Relaxed surfaces of BaMg2Ge2 (I4/mmm)

Miller indices refer to the conventional cell with roughly a = 4.7 Å, c = 11.3 Å. A slab's termination, or an adsorbate's site, needn't be the most stable one. Unless it was free, the lattice is the bulk crystal's, which may come from another functional.

A (001) slab (6 Ba, 12 Ge and 12 Mg atoms), relaxed in r2SCAN+rVV10:
30
Lattice="4.6516 0 0 0 9.3031 0 0 0 32.7351" pbc="T T F"
Ba 0 9.295 7.959
Ge 2.326 2.162 9.242
Ge 2.326 7.128 9.237
Mg 2.326 4.648 10.414
Mg 0 2.374 10.637
Mg 0 6.919 10.641
Mg 2.326 9.294 10.823
Ge 0 4.647 12.251
Ge 0 9.297 12.361
Ba 2.326 2.359 13.413
Ba 2.326 6.938 13.435
Ge 0 4.644 14.798
Ge 0 0.01 14.865
Mg 2.326 0.009 16.374
Mg 0 2.335 16.372
Mg 2.326 4.642 16.363
Mg 0 6.968 16.361
Ge 2.326 2.333 17.937
Ge 2.326 6.968 17.87
Ba 0 0.039 19.3
Ba 0 4.618 19.322
Ge 2.326 6.983 20.374
Ge 2.326 2.33 20.484
Mg 0 6.986 21.912
Mg 2.326 0.059 22.094
Mg 2.326 4.603 22.098
Mg 0 2.329 22.321
Ge 0 4.815 23.493
Ge 0 9.153 23.498
Ba 2.326 6.985 24.776

A (116) slab (7 Ba, 14 Ge and 14 Mg atoms), relaxed in r2SCAN+rVV10:
35
Lattice="6.5783 0 0 0 11.3681 0 0 0 26.5942" pbc="T T F"
Ge 0 3.372 7.982
Ba 0 11.283 8.221
Mg 1.502 5.495 8.488
Mg 5.076 5.495 8.488
Ge 0 7.829 8.863
Ge 3.289 0.5 9.57
Ba 3.289 8.469 9.855
Mg 1.697 2.713 9.952
Mg 4.882 2.713 9.952
Ge 3.289 5.003 10.54
Ge 0 9.063 11.102
Ba 0 5.538 11.635
Mg 1.659 11.287 11.657
Mg 4.92 11.287 11.657
Ge 0 2.117 12.202
Ge 3.289 6.285 12.709
Ba 3.289 2.751 13.297
Mg 1.628 8.435 13.297
Mg 4.95 8.435 13.297
Ge 3.289 10.585 13.885
Ge 0 3.385 14.393
Mg 1.659 5.584 14.937
Mg 4.92 5.584 14.937
Ba 0 11.332 14.959
Ge 0 7.808 15.493
Ge 3.289 0.5 16.054
Mg 1.697 2.789 16.642
Mg 4.882 2.789 16.642
Ba 3.289 8.402 16.74
Ge 3.289 5.002 17.024
Ge 0 9.042 17.731
Mg 1.502 0.007 18.106
Mg 5.076 0.007 18.106
Ba 0 5.588 18.373
Ge 0 2.131 18.612

A (105) slab (12 Ba, 24 Ge and 24 Mg atoms), relaxed in r2SCAN+rVV10:
60
Lattice="9.3031 0 0 -2.3258 12.9266 0 0 0 27.9879" pbc="T T F"
Ba -0.001 0.108 7.847
Ge 2.232 2.588 8.159
Ge 7.069 2.588 8.164
Mg 2.328 5.191 8.554
Mg 6.977 5.192 8.555
Mg 4.65 3.153 9.252
Mg 0 3.334 9.457
Ge 0.004 6.143 9.742
Ge 4.649 6.095 9.719
Ba 2.331 8.783 9.743
Ba 6.974 8.723 9.842
Ge -0.062 11.354 10.095
Ge 4.714 11.352 10.095
Mg 2.374 1.161 10.421
Mg 6.929 1.16 10.424
Mg 2.326 12.065 11.299
Mg 6.977 12.054 11.458
Ge 0 1.905 11.904
Ge 4.651 1.897 11.888
Ba 2.353 4.495 11.889
Ba 6.95 4.493 11.896
Ge 4.643 7.212 12.049
Ge 0.009 7.226 12.069
Mg 0 9.998 12.447
Mg 4.652 9.994 12.445
Mg 2.332 7.877 13.468
Mg 6.971 7.867 13.483
Ge 2.327 10.65 13.857
Ge 6.976 10.625 13.884
Ba 2.349 0.373 13.992
Ba 6.954 0.373 13.995
Ge 0.001 3.047 14.104
Ge 4.65 3.023 14.131
Mg 0.006 5.805 14.505
Mg 4.645 5.795 14.52
Mg 2.325 3.678 15.543
Mg 6.977 3.674 15.541
Ge 6.969 6.447 15.919
Ge 2.334 6.461 15.938
Ba 0.028 9.179 16.092
Ba 4.624 9.177 16.099
Ge 2.326 11.775 16.1
Ge 6.977 11.767 16.084
Mg 0 1.618 16.53
Mg 4.652 1.607 16.689
Mg 0.048 12.513 17.564
Mg 4.603 12.512 17.567
Ge 2.263 2.32 17.893
Ge 7.039 2.318 17.893
Ba 0.004 4.949 18.146
Ba 4.647 4.889 18.245
Ge 6.973 7.53 18.246
Ge 2.328 7.577 18.269
Mg 6.977 10.338 18.531
Mg 2.327 10.52 18.736
Mg 0.001 8.481 19.433
Mg 4.649 8.481 19.434
Ge -0.092 11.085 19.824
Ge 4.746 11.085 19.829
Ba 0.001 0.637 20.141
